Relaxed structures from a DFT study of an O vacancy holding one H in amorphous In-Ga-Zn oxide (In:Ga:Zn = 1:4:1)

They can include metastable forms and reference structures, such as a clean host or a free molecule. Learned potentials proposed many of the starting structures, and made any amorphous part.

A periodic cell (Ga48HIn12O101Zn12, charge +1), relaxed in r2SCAN:
174
Lattice="12.8 0 0 0 12.8 0 0 0 12.8" pbc="T T T"
O 8.535 0.001 0.216
O 5.447 0.111 0.328
O 7.44 4.564 0.253
Zn 11.935 5.706 0.297
O 4.873 3.91 0.431
O 12.785 3.932 0.4
O 2.694 5.979 0.36
O 8.425 9.893 0.382
O 11.069 10.748 0.374
Ga 5.373 2.002 0.613
Ga 1.648 10.712 0.61
O 11.754 1.253 0.669
O 9.585 2.955 0.693
In 6.959 11.417 0.703
Zn 1.693 7.64 0.884
Ga 2.662 0.85 1.221
O 10.297 5.565 1.241
Zn 1.458 4.665 1.353
O 10.762 8.359 1.352
Ga 4.303 8.85 1.351
Zn 8.783 1.367 1.507
O 7.85 6.838 1.499
O 2.877 11.882 1.601
O 2.542 9.228 1.677
Ga 9.777 9.981 1.656
O 6.835 2.179 1.806
In 4.244 5.397 1.781
O 0.365 6.473 1.794
O 5.714 9.982 1.843
Ga 7.106 4.087 2.037
O 4.096 1.689 2.072
O 1.455 1.9 2.142
Ga 10.112 3.989 2.129
Ga 9.565 7.122 2.092
O 4.957 7.293 2.05
Ga 12.439 1.772 2.3
O 0.55 11.077 2.354
Zn 6.745 8.032 2.506
O 7.171 12.063 2.712
O 2.638 4.452 2.908
O 8.717 8.832 2.926
O 10.076 11.292 2.963
O 11.558 3.253 3.059
O 5.699 4.609 3.116
O 8.58 4.084 3.163
Ga 2.159 11.465 3.246
In 5.7 0.913 3.292
O 9.47 1.185 3.384
Ga 12.382 6.987 3.369
Ga 11.862 11.407 3.367
O 12.127 0.514 3.623
O 10.546 6.638 3.704
Ga 6.067 10.645 3.667
In 2.709 2.422 3.898
O 0.153 8.63 3.931
Ga 8.551 12.428 4.019
O 6.205 8.849 4.246
O 4.889 11.977 4.154
O 2.18 0.148 4.466
Zn 8.359 2.7 4.507
Zn 12.495 4.155 4.454
Zn 2.345 5.582 4.537
O 3.134 7.351 4.476
O 2.799 10.26 4.452
Ga 1.913 8.683 4.625
O 7.255 1.054 4.735
O 4.688 2.344 4.685
O 0.389 5.926 4.719
Ga 8.656 9.296 4.685
Ga 10.895 1.137 4.854
Ga 5.26 4.238 4.907
O 7.703 10.915 4.941
O 1.113 3.018 5.112
O 12.508 11.121 5.097
O 10.408 9.606 5.186
Ga 9.919 6.697 5.455
In 4.966 7.77 5.504
Ga 12.145 9.194 5.639
Ga 0.753 12.577 5.636
O 3.557 4.576 5.736
O 5.936 5.925 5.65
O 8.413 7.734 5.737
O 9.816 12.599 5.707
O 9.921 2.402 5.821
O 6.832 3.523 5.817
In 3.69 11.631 5.883
O 9.176 5.125 6.112
O 12.413 1.075 6.292
O 11.383 7.39 6.341
O 1.06 8.772 6.322
In 6.035 1.589 6.403
O 11.933 4.375 6.516
Ga 7.355 5.171 6.543
O 5.322 10.38 6.471
Zn 10.245 10.92 6.622
Ga 0.299 2.791 6.819
Ga 12.667 6.143 6.828
Ga 7.047 11.111 6.929
O 1.766 11.709 6.943
O 4.368 0.446 7.029
Ga 10.091 3.768 7.12
Ga 9.11 0.895 7.161
O 3.751 8.362 7.157
O 7.436 0.093 7.268
O 1.681 6.223 7.259
O 8.591 10.057 7.316
Ga 2.928 4.804 7.458
Ga 8.019 8.318 7.511
Ga 2.047 8.027 7.724
O 11.79 10.111 7.675
O 6.273 7.871 7.776
O 1.717 3.383 7.92
O 8.762 2.501 8.058
Ga 5.101 9.338 8.111
Ga 0.75 10.787 8.181
H 10.254 0.154 8.251
O 11.77 2.574 8.373
O 7.343 5.356 8.382
O 5.792 2.23 8.469
O 10.217 4.854 8.671
O 12.452 7.055 8.669
O 9.185 7.507 8.658
O 6.409 10.602 8.688
Ga 4.407 0.974 8.769
O 3.955 5.319 8.846
In 10.996 8.501 8.821
Zn 5.652 6.183 8.915
O 1.62 9.367 8.975
In 11.788 0.704 9.323
Ga 7.411 2.297 9.38
Ga 8.815 5.823 9.415
O 0.469 12.102 9.444
O 2.895 1.588 9.646
Ga 11.431 3.924 9.632
Ga 1.491 3.117 9.774
O 4.509 8.882 9.798
O 0.278 4.62 9.988
Ga 6.71 11.785 10.019
O 7.727 0.635 10.142
O 4.964 12.605 10.069
Ga 0.42 6.45 10.229
O 2.134 7.08 10.363
O 8.447 11.098 10.555
O 0.336 1.905 10.732
O 7.716 3.52 10.707
O 10.423 9.058 10.768
In 2.643 9.114 10.855
Zn 1.631 12.722 10.931
O 5.592 5.747 10.998
O 10.82 0.18 11.117
O 2.645 3.818 11.076
In 3.501 5.735 11.132
Ga 3.666 2.33 11.195
O 10.696 3.315 11.181
O 9.05 5.773 11.227
O 7.335 8.229 11.218
Ga 5.659 8.985 11.239
Ga 9.013 12.718 11.275
Ga 8.719 9.498 11.385
O 5.462 2.342 11.453
O 5.948 10.811 11.625
O 2.904 11.077 11.644
Ga 6.152 4.124 11.722
O 12.217 6.909 11.673
Ga 4.433 12.098 11.803
Ga 9.056 4 11.998
O 3.004 0.942 12.218
Ga 12.099 2.586 12.186
O 4.256 8.48 12.319
Zn 7.706 6.645 12.403
In 11.757 8.864 12.37
O 1.03 9.165 12.394
O 0.706 12.116 12.538
Ga 11.722 12.343 12.662

A periodic cell (Ga48HIn12O101Zn12, charge +1), relaxed in HSE06:
174
Lattice="12.8 0 0 0 12.8 0 0 0 12.8" pbc="T T T"
O 8.51 0.012 0.205
O 5.428 0.1 0.321
O 7.447 4.564 0.253
Zn 11.933 5.713 0.305
O 12.793 3.94 0.394
O 2.716 5.974 0.358
O 8.422 9.923 0.39
O 11.071 10.752 0.377
O 4.907 3.91 0.469
Ga 5.362 1.989 0.618
Ga 1.619 10.694 0.648
O 11.774 1.257 0.658
O 9.582 2.954 0.684
In 6.948 11.428 0.708
Zn 1.7 7.633 0.868
Ga 2.659 0.839 1.215
Zn 1.467 4.682 1.342
O 10.301 5.569 1.257
O 10.749 8.367 1.341
Ga 4.306 8.855 1.346
Zn 8.765 1.372 1.505
O 7.862 6.86 1.491
O 2.855 11.875 1.604
O 2.545 9.218 1.673
Ga 9.774 9.985 1.658
O 6.818 2.168 1.812
In 4.252 5.399 1.783
O 0.368 6.482 1.793
O 5.713 9.985 1.845
Ga 7.086 4.071 2.027
O 4.956 7.293 2.031
O 4.091 1.669 2.07
Ga 10.104 3.986 2.119
Ga 9.568 7.129 2.096
O 1.455 1.881 2.151
Ga 12.438 1.772 2.296
O 0.549 11.063 2.376
Zn 6.742 8.035 2.508
O 7.154 12.069 2.714
O 2.649 4.451 2.9
O 8.72 8.833 2.936
O 11.557 3.254 3.045
O 10.08 11.276 2.974
O 8.569 4.061 3.143
O 5.702 4.62 3.122
In 5.684 0.911 3.302
Ga 2.157 11.477 3.257
O 9.456 1.17 3.389
Ga 12.389 6.978 3.374
Ga 11.859 11.409 3.379
O 12.105 0.513 3.61
O 10.551 6.653 3.705
Ga 6.06 10.644 3.667
In 2.704 2.427 3.888
O 0.158 8.618 3.94
Ga 8.531 12.43 4.021
O 6.171 8.852 4.247
O 4.885 11.976 4.157
O 2.171 0.148 4.472
Zn 8.36 2.691 4.501
Zn 12.496 4.139 4.455
Zn 2.343 5.581 4.529
O 3.126 7.356 4.478
O 2.794 10.272 4.459
Ga 1.916 8.695 4.618
O 7.235 1.059 4.732
O 4.673 2.353 4.675
O 0.39 5.909 4.706
Ga 8.679 9.311 4.687
Ga 10.888 1.124 4.857
Ga 5.256 4.241 4.907
O 7.701 10.911 4.93
O 1.127 3.021 5.114
O 12.506 11.125 5.105
O 10.421 9.607 5.204
Ga 9.924 6.705 5.452
In 4.957 7.752 5.486
O 5.943 5.929 5.649
Ga 12.153 9.183 5.638
Ga 0.756 12.571 5.646
O 3.564 4.6 5.743
O 8.428 7.748 5.734
O 9.813 12.601 5.719
O 9.924 2.404 5.813
O 6.819 3.525 5.819
In 3.694 11.639 5.886
O 9.175 5.133 6.108
O 12.42 1.083 6.271
O 11.4 7.38 6.325
O 1.071 8.792 6.317
In 6.035 1.593 6.4
O 11.937 4.371 6.525
Ga 7.355 5.169 6.538
O 5.316 10.408 6.493
Zn 10.255 10.918 6.639
Ga 0.305 2.789 6.817
Ga 12.659 6.137 6.852
Ga 7.045 11.117 6.934
O 1.77 11.705 6.948
O 4.371 0.46 7.019
Ga 10.089 3.77 7.107
O 3.777 8.35 7.145
Ga 9.112 0.893 7.164
O 7.437 0.099 7.252
O 1.669 6.24 7.269
O 8.584 10.062 7.301
Ga 2.918 4.816 7.457
Ga 8.029 8.323 7.507
Ga 2.069 8.041 7.697
O 11.794 10.1 7.701
O 6.294 7.875 7.794
O 1.711 3.397 7.92
O 8.77 2.497 8.053
Ga 5.12 9.333 8.108
Ga 0.756 10.778 8.185
H 10.267 0.15 8.26
O 11.79 2.556 8.378
O 7.355 5.362 8.373
O 5.806 2.224 8.461
O 9.204 7.514 8.647
O 10.219 4.834 8.665
O 12.422 7.045 8.685
O 6.423 10.603 8.691
Ga 4.415 0.98 8.76
O 3.941 5.338 8.84
Zn 5.658 6.163 8.921
In 11.002 8.51 8.853
O 1.635 9.355 8.967
In 11.798 0.704 9.342
Ga 7.42 2.288 9.373
Ga 8.833 5.829 9.394
O 0.468 12.098 9.439
O 2.909 1.604 9.628
Ga 11.436 3.909 9.624
Ga 1.487 3.12 9.77
O 4.511 8.899 9.794
O 0.272 4.623 9.985
Ga 6.72 11.787 10.014
O 7.743 0.627 10.127
O 4.979 12.617 10.059
Ga 0.412 6.452 10.237
O 2.123 7.082 10.407
O 8.452 11.098 10.56
O 0.331 1.917 10.728
O 7.699 3.488 10.722
O 10.418 9.058 10.786
In 2.648 9.116 10.854
Zn 1.638 12.659 10.941
O 5.566 5.717 10.998
O 10.819 0.172 11.118
O 2.645 3.814 11.07
In 3.488 5.723 11.12
Ga 3.649 2.317 11.189
O 10.7 3.317 11.178
O 9.037 5.752 11.205
O 7.334 8.242 11.238
Ga 5.66 9 11.232
Ga 9.013 12.714 11.277
Ga 8.714 9.509 11.401
O 5.434 2.347 11.478
O 5.957 10.822 11.618
O 2.91 11.086 11.6
Ga 6.147 4.116 11.739
O 12.215 6.921 11.679
Ga 4.44 12.094 11.781
Ga 9.047 3.984 11.983
O 2.987 0.941 12.215
Ga 12.106 2.598 12.183
O 4.258 8.516 12.314
Zn 7.724 6.641 12.401
In 11.756 8.87 12.378
O 1.025 9.172 12.396
O 0.701 12.091 12.55
Ga 11.723 12.345 12.661

A periodic cell (Ga48HIn12O101Zn12, net moment 1 μB), relaxed in r2SCAN:
174
Lattice="12.8 0 0 0 12.8 0 0 0 12.8" pbc="T T T"
O 7.457 4.555 0.238
Zn 11.924 5.725 0.219
O 8.479 0.041 0.26
O 5.448 0.107 0.291
O 8.463 9.941 0.318
O 4.895 3.918 0.411
O 12.776 3.962 0.394
O 2.721 5.981 0.354
O 11.122 10.737 0.384
Ga 1.75 10.724 0.493
O 11.784 1.272 0.633
Ga 5.374 1.999 0.583
O 9.588 2.956 0.686
In 6.941 11.413 0.688
Zn 1.715 7.651 0.842
Ga 2.67 0.859 1.177
O 10.303 5.562 1.204
Zn 1.458 4.684 1.333
O 10.758 8.347 1.276
Ga 4.338 8.819 1.282
O 7.856 6.864 1.427
Zn 8.778 1.4 1.535
O 2.588 9.226 1.619
Ga 9.797 9.979 1.619
O 2.895 11.901 1.578
O 0.359 6.498 1.709
O 6.829 2.179 1.788
In 4.259 5.39 1.771
O 5.742 9.955 1.809
O 4.105 1.692 2.04
Ga 7.121 4.078 2.014
Ga 9.571 7.118 2.038
O 4.976 7.284 2.046
O 1.472 1.915 2.104
Ga 10.132 3.995 2.111
Ga 12.455 1.798 2.263
O 0.557 11.088 2.283
Zn 6.762 8.039 2.461
O 7.182 12.045 2.696
O 2.65 4.45 2.88
O 8.733 8.828 2.876
O 10.083 11.296 2.92
O 11.583 3.271 3.036
O 8.595 4.087 3.144
O 5.721 4.607 3.097
Ga 2.144 11.466 3.195
In 5.707 0.911 3.268
Ga 12.396 6.998 3.296
Ga 11.876 11.424 3.3
O 9.476 1.199 3.361
O 12.115 0.516 3.541
Ga 6.1 10.639 3.645
O 10.565 6.648 3.661
In 2.72 2.416 3.877
O 0.187 8.639 3.853
Ga 8.572 12.432 4.001
O 4.912 11.964 4.119
O 6.25 8.842 4.223
O 2.196 0.145 4.427
Zn 12.544 4.166 4.42
O 3.179 7.338 4.413
O 2.81 10.267 4.4
Zn 8.39 2.698 4.505
Zn 2.382 5.568 4.522
Ga 1.955 8.671 4.538
O 0.439 5.964 4.63
Ga 8.676 9.273 4.643
O 7.263 1.044 4.701
O 4.706 2.335 4.655
Ga 10.926 1.142 4.83
Ga 5.303 4.222 4.887
O 7.732 10.899 4.915
O 12.543 11.126 5.03
O 1.17 3.059 5.117
O 10.443 9.593 5.099
Ga 9.96 6.657 5.427
In 5.014 7.72 5.445
O 6.014 5.905 5.62
Ga 12.191 9.209 5.553
Ga 0.77 12.584 5.603
O 9.824 12.593 5.64
O 3.621 4.585 5.712
O 8.466 7.72 5.712
O 9.92 2.388 5.795
O 6.858 3.5 5.796
In 3.711 11.633 5.832
O 12.427 1.1 6.15
O 9.235 5.096 6.111
O 1.107 8.765 6.242
O 11.411 7.408 6.315
In 6.065 1.572 6.385
O 11.968 4.45 6.375
Ga 7.421 5.13 6.53
O 5.354 10.416 6.463
Zn 10.264 10.914 6.511
Ga 12.73 6.148 6.734
Ga 0.264 2.793 6.819
Ga 7.09 11.112 6.904
O 1.801 11.741 6.922
O 4.373 0.45 6.985
Ga 10.217 3.713 7.139
O 1.754 6.214 7.134
O 3.822 8.35 7.078
O 7.45 0.092 7.241
Ga 9.153 0.895 7.167
O 8.637 10.048 7.274
Ga 2.964 4.783 7.43
Ga 8.064 8.308 7.485
Ga 2.116 7.996 7.618
O 11.855 10.09 7.581
O 6.32 7.871 7.75
O 1.722 3.404 7.897
O 8.722 2.506 8.022
O 11.651 2.66 8.145
Ga 5.147 9.339 8.063
Ga 0.852 10.74 8.132
H 10.125 0.009 8.216
O 5.774 2.224 8.447
O 7.364 5.339 8.364
O 12.571 7.017 8.582
Ga 4.39 0.962 8.729
O 10.256 4.857 8.682
O 9.205 7.499 8.663
In 11.066 8.388 8.666
O 6.483 10.583 8.678
O 3.977 5.358 8.809
Zn 5.684 6.187 8.873
O 1.738 9.311 8.886
Ga 7.405 2.322 9.341
Ga 8.847 5.787 9.394
In 11 11.546 9.534
O 0.304 11.817 9.508
O 2.879 1.575 9.601
Ga 11.433 3.771 9.579
O 4.547 8.887 9.749
Ga 1.505 3.157 9.751
O 0.246 4.586 9.983
Ga 6.716 11.81 9.986
O 4.937 12.572 10.021
O 7.676 0.675 10.169
Ga 0.42 6.405 10.195
O 2.127 7.041 10.405
O 8.557 11.191 10.493
O 10.547 9.337 10.605
O 7.73 3.516 10.694
Zn 1.277 0.183 10.772
O 0.449 1.99 10.784
In 2.677 9.072 10.807
O 2.716 3.842 11.017
O 5.649 5.753 10.976
In 3.558 5.754 11.139
O 7.405 8.276 11.142
O 10.789 0.084 11.163
Ga 3.662 2.309 11.151
O 10.702 3.305 11.182
O 9.05 5.779 11.213
Ga 5.707 9.009 11.18
Ga 8.959 0.053 11.346
Ga 8.762 9.561 11.323
O 5.459 2.341 11.429
O 12.123 6.923 11.561
O 6.013 10.83 11.572
Ga 6.173 4.116 11.705
O 3.021 10.916 11.765
Ga 4.393 12.125 11.772
Ga 9.079 4.009 11.986
Ga 12.141 2.606 12.144
O 3.027 0.909 12.173
Zn 7.693 6.661 12.335
O 4.356 8.382 12.263
In 11.788 8.881 12.312
O 1.054 9.14 12.346
O 0.741 12.117 12.447
Ga 11.762 12.347 12.702

A periodic cell (Ga48HIn12O101Zn12, net moment 1 μB), relaxed in HSE06:
174
Lattice="12.8 0 0 0 12.8 0 0 0 12.8" pbc="T T T"
O 8.458 0.036 0.242
O 7.465 4.556 0.23
Zn 11.933 5.705 0.249
O 5.433 0.095 0.292
O 2.737 5.971 0.343
O 4.925 3.911 0.434
O 12.791 3.942 0.399
O 8.444 9.942 0.356
O 11.107 10.734 0.388
Ga 1.752 10.717 0.473
O 11.815 1.257 0.628
Ga 5.378 1.986 0.587
O 9.591 2.951 0.671
In 6.932 11.412 0.693
Zn 1.717 7.646 0.821
Ga 2.681 0.859 1.183
O 10.31 5.56 1.223
Zn 1.47 4.697 1.325
O 10.755 8.352 1.304
Ga 4.337 8.819 1.282
O 7.873 6.859 1.449
Zn 8.766 1.396 1.516
O 2.587 9.227 1.594
Ga 9.788 9.975 1.633
O 2.866 11.9 1.568
O 0.371 6.505 1.72
O 6.824 2.174 1.791
In 4.269 5.386 1.761
O 5.735 9.955 1.813
O 4.114 1.68 2.039
Ga 7.109 4.074 2.002
O 4.973 7.277 2.026
O 1.478 1.902 2.118
Ga 10.128 3.983 2.1
Ga 9.58 7.115 2.062
Ga 12.46 1.795 2.264
O 0.538 11.083 2.288
Zn 6.76 8.032 2.471
O 7.168 12.05 2.694
O 2.668 4.445 2.869
O 8.733 8.821 2.897
O 10.08 11.28 2.938
O 11.58 3.264 3.03
O 8.588 4.068 3.121
O 5.724 4.616 3.098
Ga 2.123 11.466 3.185
In 5.701 0.912 3.275
Ga 12.411 6.99 3.314
Ga 11.87 11.416 3.318
O 9.463 1.183 3.356
O 12.101 0.513 3.536
Ga 6.094 10.634 3.643
O 10.575 6.648 3.667
In 2.709 2.421 3.878
O 0.195 8.627 3.884
Ga 8.563 12.423 3.989
O 4.919 11.968 4.12
O 6.213 8.841 4.223
O 2.185 0.145 4.409
Zn 12.541 4.16 4.431
O 3.173 7.354 4.433
O 2.809 10.278 4.383
Zn 8.38 2.692 4.481
Zn 2.379 5.58 4.497
O 4.686 2.346 4.649
O 0.448 5.938 4.611
Ga 1.957 8.689 4.553
O 7.247 1.055 4.7
Ga 8.699 9.285 4.652
Ga 10.919 1.126 4.825
Ga 5.291 4.234 4.884
O 7.725 10.892 4.9
O 12.537 11.125 5.043
O 1.161 3.037 5.118
O 10.454 9.596 5.124
Ga 9.968 6.66 5.428
In 5.01 7.712 5.443
O 6.01 5.907 5.627
Ga 12.192 9.183 5.582
Ga 0.773 12.58 5.592
O 9.813 12.589 5.634
O 3.607 4.607 5.71
O 8.479 7.728 5.707
O 9.914 2.384 5.784
O 6.836 3.505 5.794
In 3.718 11.639 5.816
O 12.426 1.09 6.148
O 9.234 5.099 6.106
O 11.439 7.396 6.275
O 1.132 8.801 6.261
In 6.043 1.584 6.378
O 11.969 4.451 6.398
Ga 7.421 5.125 6.526
O 5.341 10.425 6.471
Zn 10.267 10.914 6.528
Ga 0.26 2.784 6.819
Ga 12.685 6.149 6.822
Ga 7.078 11.12 6.899
O 1.822 11.722 6.881
O 4.37 0.453 6.98
Ga 9.103 0.948 7.086
Ga 10.209 3.712 7.139
O 3.844 8.326 7.087
O 7.438 0.103 7.207
O 1.705 6.225 7.197
O 8.62 10.057 7.255
Ga 2.938 4.792 7.42
Ga 8.074 8.313 7.472
Ga 2.138 8.002 7.613
O 11.876 10.066 7.598
O 6.338 7.879 7.759
O 1.718 3.397 7.893
O 8.692 2.533 7.993
O 11.648 2.653 8.148
Ga 5.163 9.333 8.065
Ga 0.891 10.721 8.098
H 10.153 0.197 8.155
O 5.782 2.206 8.448
O 7.384 5.366 8.354
O 12.477 7.051 8.635
O 9.237 7.52 8.633
Ga 4.402 0.947 8.727
O 10.256 4.846 8.678
O 6.474 10.599 8.666
O 3.961 5.361 8.787
In 11.042 8.497 8.806
Zn 5.684 6.158 8.871
O 1.749 9.305 8.89
Ga 7.413 2.294 9.339
Ga 8.873 5.818 9.372
O 0.439 11.926 9.411
In 11.172 11.921 9.371
O 2.899 1.576 9.599
Ga 11.441 3.776 9.575
Ga 1.505 3.159 9.745
O 4.55 8.901 9.751
O 0.252 4.6 9.951
Ga 6.718 11.787 10
O 4.947 12.571 10.029
O 7.705 0.642 10.139
Ga 0.41 6.418 10.202
O 2.124 7.042 10.403
O 8.499 11.145 10.542
O 7.718 3.473 10.707
O 10.47 9.137 10.743
Zn 1.362 0.203 10.797
O 0.449 1.993 10.773
In 2.684 9.067 10.808
O 2.717 3.833 11.008
O 5.608 5.71 10.96
Ga 3.663 2.302 11.148
In 3.537 5.741 11.119
O 10.787 0.112 11.175
O 10.721 3.313 11.178
O 9.041 5.753 11.189
O 7.381 8.26 11.192
Ga 5.697 8.999 11.191
Ga 8.959 12.785 11.335
Ga 8.745 9.536 11.37
O 5.447 2.337 11.45
O 12.183 6.914 11.617
O 5.987 10.818 11.588
Ga 6.172 4.106 11.711
O 3.013 10.921 11.744
Ga 4.404 12.102 11.768
Ga 9.075 3.985 11.961
Ga 12.148 2.598 12.144
O 3.011 0.916 12.175
O 4.336 8.392 12.262
O 1.047 9.143 12.332
Zn 7.733 6.644 12.358
In 11.788 8.864 12.359
O 0.727 12.079 12.407
Ga 11.765 12.329 12.697

A periodic cell (Ga48HIn12O101Zn12, charge -1), relaxed in r2SCAN:
174
Lattice="12.8 0 0 0 12.8 0 0 0 12.8" pbc="T T T"
O 8.549 0.035 0.089
O 7.426 4.597 0.187
Zn 11.933 5.677 0.245
O 5.468 0.124 0.282
O 0.02 3.935 0.33
O 4.849 3.902 0.347
O 2.711 6.001 0.319
O 11.079 10.783 0.354
O 8.409 9.929 0.451
O 11.717 1.269 0.579
Ga 5.369 2.008 0.568
O 9.55 2.989 0.643
Ga 1.724 10.73 0.604
In 6.976 11.463 0.673
Zn 1.688 7.648 0.825
Ga 2.665 0.84 1.211
O 10.278 5.604 1.158
Zn 1.461 4.674 1.323
Ga 4.323 8.838 1.321
Zn 8.808 1.357 1.422
O 10.798 8.401 1.408
O 7.876 6.918 1.463
O 6.837 2.198 1.739
In 4.248 5.398 1.721
O 0.372 6.462 1.705
O 2.561 9.204 1.651
Ga 9.793 10.002 1.684
O 2.919 11.897 1.652
O 5.713 10.01 1.794
O 4.105 1.701 2.036
Ga 7.11 4.09 1.97
O 4.993 7.286 2.02
O 1.442 1.892 2.102
Ga 10.105 4.03 2.063
Ga 9.581 7.151 2.078
Ga 12.412 1.804 2.206
O 0.564 11.065 2.288
Zn 6.777 8.061 2.524
O 7.18 12.114 2.671
O 2.665 4.434 2.846
O 11.609 3.337 2.892
O 5.698 4.604 3.046
O 8.776 8.86 3.013
O 10.096 11.288 2.992
O 8.573 4.151 3.091
In 5.709 0.961 3.256
O 9.437 1.216 3.264
Ga 12.396 6.891 3.303
Ga 2.099 11.504 3.264
Ga 11.889 11.485 3.29
O 12.072 0.562 3.529
O 10.543 6.599 3.643
Ga 6.085 10.675 3.613
O 0.185 8.563 3.802
In 2.664 2.404 3.879
Ga 8.551 12.506 4.024
O 6.128 8.882 4.195
O 4.944 12.025 4.15
Zn 8.431 2.725 4.416
O 3.088 7.328 4.432
O 2.844 10.272 4.392
O 2.142 0.169 4.478
Zn 12.344 4.082 4.504
Zn 2.281 5.535 4.484
Ga 1.929 8.713 4.531
O 4.66 2.377 4.644
O 0.365 5.811 4.578
O 7.263 1.131 4.69
Ga 10.919 1.189 4.85
Ga 5.241 4.264 4.842
Ga 8.778 9.421 4.767
O 7.681 10.954 4.884
O 12.685 11.062 4.915
O 1.125 3.097 5.1
O 10.201 2.795 5.391
Ga 9.924 6.701 5.397
In 4.916 7.778 5.43
Ga 12.176 9.146 5.42
O 10.48 9.769 5.389
O 5.944 5.967 5.555
O 9.742 12.774 5.645
O 6.815 3.564 5.739
O 3.564 4.647 5.705
O 8.459 7.783 5.692
Ga 0.716 12.501 5.724
In 3.724 11.693 5.831
O 9.146 5.186 6.109
O 12.438 1.128 6.162
O 11.466 7.355 6.15
O 1.038 8.872 6.247
In 6.058 1.638 6.355
Ga 7.322 5.194 6.489
O 5.263 10.345 6.451
O 11.961 4.378 6.625
Ga 0.33 2.791 6.805
Ga 6.97 11.052 6.862
O 1.922 11.771 6.937
O 4.394 0.513 6.998
Ga 10.043 3.736 6.981
Ga 12.565 6.136 6.996
O 3.74 8.315 7.123
O 7.291 0.019 7.229
O 1.614 6.277 7.238
O 8.502 10.021 7.202
Zn 10.449 10.544 7.212
Ga 9.032 0.593 7.261
Ga 2.895 4.867 7.412
Ga 8.028 8.263 7.499
Ga 2.011 8.079 7.629
O 12.041 11.571 7.668
O 8.761 2.382 7.775
O 6.266 7.83 7.765
O 1.747 3.413 7.887
Ga 5.083 9.291 8.087
O 7.303 5.245 8.334
Ga 0.92 10.96 8.255
O 5.858 2.259 8.427
O 11.885 2.365 8.375
H 9.963 12.771 8.398
O 10.132 4.631 8.639
O 9.134 7.397 8.64
Ga 4.468 1.012 8.746
O 12.251 6.931 8.704
O 6.396 10.544 8.669
O 3.928 5.367 8.799
Zn 5.656 6.154 8.864
In 10.907 8.607 8.932
O 1.594 9.379 8.913
In 11.915 0.384 9.101
Ga 7.499 2.287 9.268
Ga 8.803 5.729 9.354
Ga 11.441 3.756 9.534
O 3.013 1.717 9.621
O 0.843 12.157 9.63
Ga 1.532 3.136 9.744
O 4.459 8.902 9.779
O 0.241 4.568 9.927
O 7.814 0.602 10.01
Ga 6.739 11.753 9.965
O 5.002 12.604 10.03
Ga 0.376 6.407 10.193
O 2.083 7.097 10.314
O 8.46 11.044 10.541
O 7.769 3.49 10.622
O 0.469 1.917 10.762
In 2.589 9.138 10.824
O 5.594 5.725 10.923
O 10.919 0.063 10.975
O 10.272 8.788 10.992
Zn 1.675 0.176 11.077
O 10.718 3.251 11.131
O 2.656 3.895 11.053
In 3.504 5.811 11.088
Ga 3.72 2.442 11.19
O 9.061 5.732 11.171
Ga 5.614 8.985 11.221
Ga 9.097 12.679 11.169
O 7.274 8.222 11.267
O 5.521 2.341 11.403
Ga 8.661 9.47 11.469
Ga 6.179 4.119 11.648
O 5.969 10.805 11.592
O 12.314 6.919 11.699
O 2.979 11.026 11.761
Ga 4.469 12.092 11.764
Ga 9.092 3.981 11.924
Ga 12.162 2.587 12.11
O 3.088 1.02 12.221
O 4.23 8.424 12.289
Zn 7.751 6.627 12.371
In 11.762 8.856 12.403
O 1.024 9.22 12.372
O 0.789 12.219 12.646
Ga 11.784 12.343 12.6
